Relaxed structures: Pm-3m MgAu(100) on Fd-3m MgIn2S4(100)

5 cells of MgAu(100) on 1 of MgIn2S4(100), with [02-1] along [011]; the film is strained by +4.6% and +4.6% in the plane and −6.1% along its normal. The learned potential PET-MAD placed the film on the substrate, for up to three pairs of terminations. DFT then relaxed up to 6 Å on each side of the interface, with the rest of the substrate held and the rest of the film rigid, and the same atoms of each slab alone.

The interface (20 Au, 14 In, 27 Mg and 28 S atoms), relaxed in r2SCAN+rVV10:
89
Lattice="7.6116 0 0 0 7.6116 0 0 0 44.8" pbc="T T F"
S 5.643 0.516 6.579
S 2.024 3.241 7.026
In 3.841 1.773 7.35
Mg 6.57 0.063 8.716
In 1.961 3.844 9.468
S 3.935 5.583 9.469
S 7.596 5.63 9.723
S 7.507 2.088 9.83
S 3.897 1.944 9.885
In 5.653 3.881 10.083
Mg 3.842 7.392 11.124
S 1.859 3.844 12.213
In 0.074 1.936 12.414
In 0.106 5.737 12.407
S 1.84 0.024 12.494
S 5.882 7.595 12.489
S 5.902 3.853 12.559
Mg 3.806 3.806 13.765
S 0 1.8 15.038
S 0 5.811 15.038
In 1.903 0 15.111
In 5.709 0 15.111
S 3.806 1.8 15.183
S 3.806 5.811 15.183
Mg 0 3.806 16.456
S 2.006 0 17.729
S 5.606 0 17.729
In 3.806 1.903 17.802
In 3.806 5.709 17.802
S 2.006 3.806 17.875
S 5.606 3.806 17.875
Mg 0 0 19.147
S 7.596 2.052 20.45
S 3.799 5.585 20.381
S 3.806 2.083 20.474
In 1.837 3.891 20.499
In 5.737 3.878 20.519
S 7.58 5.703 20.683
Mg 3.873 7.58 21.674
In 0.002 1.924 22.994
S 1.765 3.85 23.092
S 1.95 0.154 23.199
S 5.808 3.813 23.16
S 5.704 0.144 23.335
In 7.584 5.84 23.434
Mg 3.749 2.544 23.621
In 3.686 6.919 25.162
S 3.53 1.877 25.889
S 0.384 5.979 25.92
Mg 2.032 1.163 27.719
Mg 5.007 2.535 27.733
Mg 0.41 4.199 27.656
Mg 3.556 5.592 27.748
Mg 6.65 7.1 27.679
Au 7.339 1.849 28.977
Au 4.312 0.218 29.194
Au 2.704 3.471 29.22
Au 5.755 4.844 29.167
Au 1.369 6.436 29.245
Mg 2.013 1.126 30.672
Mg 5.038 2.563 30.673
Mg 0.433 4.127 30.663
Mg 6.617 7.17 30.654
Mg 3.561 5.641 30.751
Au 7.332 1.841 32.131
Au 4.303 0.31 32.23
Au 2.752 3.372 32.231
Au 5.817 4.878 32.214
Au 1.261 6.418 32.236
Mg 2.01 1.081 33.769
Mg 5.054 2.603 33.769
Mg 0.487 4.126 33.769
Mg 3.532 5.648 33.769
Mg 6.577 7.17 33.769
Au 4.293 0.321 35.261
Au 7.338 1.843 35.261
Au 2.771 3.365 35.261
Au 5.815 4.888 35.261
Au 1.248 6.41 35.261
Mg 2.003 1.078 36.931
Mg 5.048 2.6 36.931
Mg 0.481 4.122 36.931
Mg 3.526 5.645 36.931
Mg 6.57 7.167 36.931
Au 4.287 0.315 38.239
Au 7.331 1.837 38.239
Au 2.764 3.359 38.239
Au 5.809 4.882 38.239
Au 1.242 6.404 38.239

The strained slab of Pm-3m MgAu(100) alone (20 Au and 20 Mg atoms), relaxed in r2SCAN+rVV10:
40
Lattice="7.6116 0 0 0 7.6116 0 0 0 24" pbc="T T F"
Mg 2.014 1.094 6.781
Mg 5.058 2.617 6.781
Mg 0.491 4.139 6.781
Mg 3.536 5.661 6.781
Mg 6.581 7.184 6.781
Au 4.298 0.333 8.108
Au 7.343 1.855 8.108
Au 2.776 3.378 8.108
Au 5.82 4.9 8.108
Au 1.253 6.422 8.108
Mg 2.015 1.094 9.702
Mg 5.059 2.616 9.702
Mg 0.492 4.139 9.702
Mg 3.537 5.661 9.702
Mg 6.582 7.183 9.702
Au 4.299 0.332 11.192
Au 7.343 1.855 11.192
Au 2.776 3.377 11.192
Au 5.821 4.899 11.192
Au 1.254 6.422 11.192
Mg 2.016 1.093 12.782
Mg 5.061 2.616 12.782
Mg 0.494 4.138 12.782
Mg 3.538 5.66 12.782
Mg 6.583 7.183 12.782
Au 4.299 0.333 14.274
Au 7.344 1.855 14.274
Au 2.777 3.378 14.274
Au 5.822 4.9 14.274
Au 1.255 6.422 14.274
Mg 2.01 1.09 15.944
Mg 5.055 2.612 15.944
Mg 0.488 4.135 15.944
Mg 3.532 5.657 15.944
Mg 6.577 7.179 15.944
Au 4.293 0.327 17.252
Au 7.338 1.849 17.252
Au 2.771 3.372 17.252
Au 5.815 4.894 17.252
Au 1.248 6.416 17.252

The interface (20 Au, 14 In, 27 Mg and 28 S atoms), relaxed in r2SCAN+rVV10:
89
Lattice="7.6116 0 0 0 7.6116 0 0 0 44.8" pbc="T T F"
S 5.643 0.516 6.845
S 2.024 3.241 7.293
In 3.841 1.773 7.617
Mg 6.57 0.063 8.983
In 1.961 3.844 9.734
S 3.935 5.583 9.735
S 7.596 5.63 9.989
S 7.507 2.088 10.097
S 3.897 1.944 10.151
In 5.653 3.881 10.349
Mg 3.842 7.392 11.391
S 1.859 3.844 12.479
In 0.074 1.936 12.68
In 0.106 5.737 12.673
S 1.84 0.024 12.761
S 5.902 3.853 12.825
S 5.882 7.595 12.755
Mg 3.806 3.806 14.031
S 0 1.8 15.304
S 0 5.811 15.304
In 1.903 0 15.377
In 5.709 0 15.377
S 3.806 1.8 15.45
S 3.806 5.811 15.45
Mg 0 3.806 16.723
S 2.006 0 17.995
S 5.606 0 17.995
In 3.806 1.903 18.068
S 2.006 3.806 18.141
S 5.606 3.806 18.141
In 3.806 5.709 18.068
Mg 0 0 19.414
S 3.805 2.055 20.683
S 3.803 5.621 20.702
S 7.594 2.038 20.769
In 1.891 3.843 20.79
In 5.686 3.84 20.764
S 7.581 5.599 20.849
Mg 3.981 0.055 22.057
In 7.548 1.843 23.309
S 1.81 7.59 23.259
S 1.719 3.752 23.456
S 5.776 3.777 23.455
In 7.509 5.723 23.489
S 5.837 0.024 23.669
Mg 3.766 3.69 24.953
In 2.892 6.752 25.378
S 3.678 1.481 26.035
S 0.36 5.983 26.096
Au 0.433 3.806 27.246
Au 3.931 5.297 27.323
Au 5.327 2.814 27.436
Au 1.645 1.321 27.496
Au 6.605 7.434 27.573
Mg 4.22 0.407 28.701
Mg 1.339 6.372 28.728
Mg 2.763 3.39 28.885
Mg 6.01 4.932 28.949
Mg 7.285 1.959 29.108
Au 3.57 5.722 30.244
Au 2.069 1.095 30.402
Au 6.595 7.197 30.439
Au 4.978 2.627 30.479
Au 0.575 4.255 30.477
Mg 4.315 0.315 31.892
Mg 2.781 3.422 31.931
Mg 5.806 4.926 31.925
Mg 1.298 6.494 31.902
Mg 7.366 1.899 31.966
Au 2.027 1.126 33.507
Au 5.071 2.649 33.507
Au 0.504 4.171 33.507
Au 3.549 5.693 33.507
Au 6.594 7.216 33.507
Mg 4.308 0.367 35.006
Mg 7.353 1.889 35.006
Mg 2.786 3.412 35.006
Mg 5.831 4.934 35.006
Mg 1.264 6.456 35.006
Au 2.024 1.126 36.647
Au 5.068 2.648 36.647
Au 0.501 4.17 36.647
Au 3.546 5.693 36.647
Au 6.591 7.215 36.647
Mg 4.303 0.366 37.991
Mg 7.347 1.889 37.991
Mg 2.78 3.411 37.991
Mg 5.825 4.933 37.991
Mg 1.258 6.456 37.991

The strained slab of Pm-3m MgAu(100) alone (20 Au and 20 Mg atoms), relaxed in r2SCAN+rVV10:
40
Lattice="7.6116 0 0 0 7.6116 0 0 0 24" pbc="T T F"
Au 0.506 4.001 6.745
Au 1.834 1.119 6.76
Au 5.149 2.748 6.759
Au 3.668 5.598 6.757
Au 6.629 7.287 6.768
Mg 4.257 0.383 8.012
Mg 1.311 6.363 8.038
Mg 2.811 3.357 8.088
Mg 5.917 4.979 8.124
Mg 7.301 1.869 8.21
Au 2.041 1.091 9.723
Au 5.051 2.635 9.738
Au 0.534 4.165 9.737
Au 3.564 5.676 9.717
Au 6.607 7.193 9.745
Mg 4.322 0.339 11.161
Mg 7.367 1.873 11.201
Mg 2.793 3.391 11.181
Mg 5.839 4.907 11.184
Mg 1.284 6.441 11.17
Au 2.039 1.107 12.781
Au 5.084 2.629 12.781
Au 0.517 4.151 12.781
Au 3.561 5.673 12.781
Au 6.606 7.196 12.781
Mg 4.321 0.347 14.28
Mg 7.365 1.869 14.28
Mg 2.798 3.392 14.28
Mg 5.843 4.914 14.28
Mg 1.276 6.436 14.28
Au 2.036 1.106 15.921
Au 5.081 2.628 15.921
Au 0.514 4.151 15.921
Au 3.558 5.673 15.921
Au 6.603 7.195 15.921
Mg 4.315 0.347 17.266
Mg 7.36 1.869 17.266
Mg 2.793 3.391 17.266
Mg 5.837 4.913 17.266
Mg 1.27 6.436 17.266
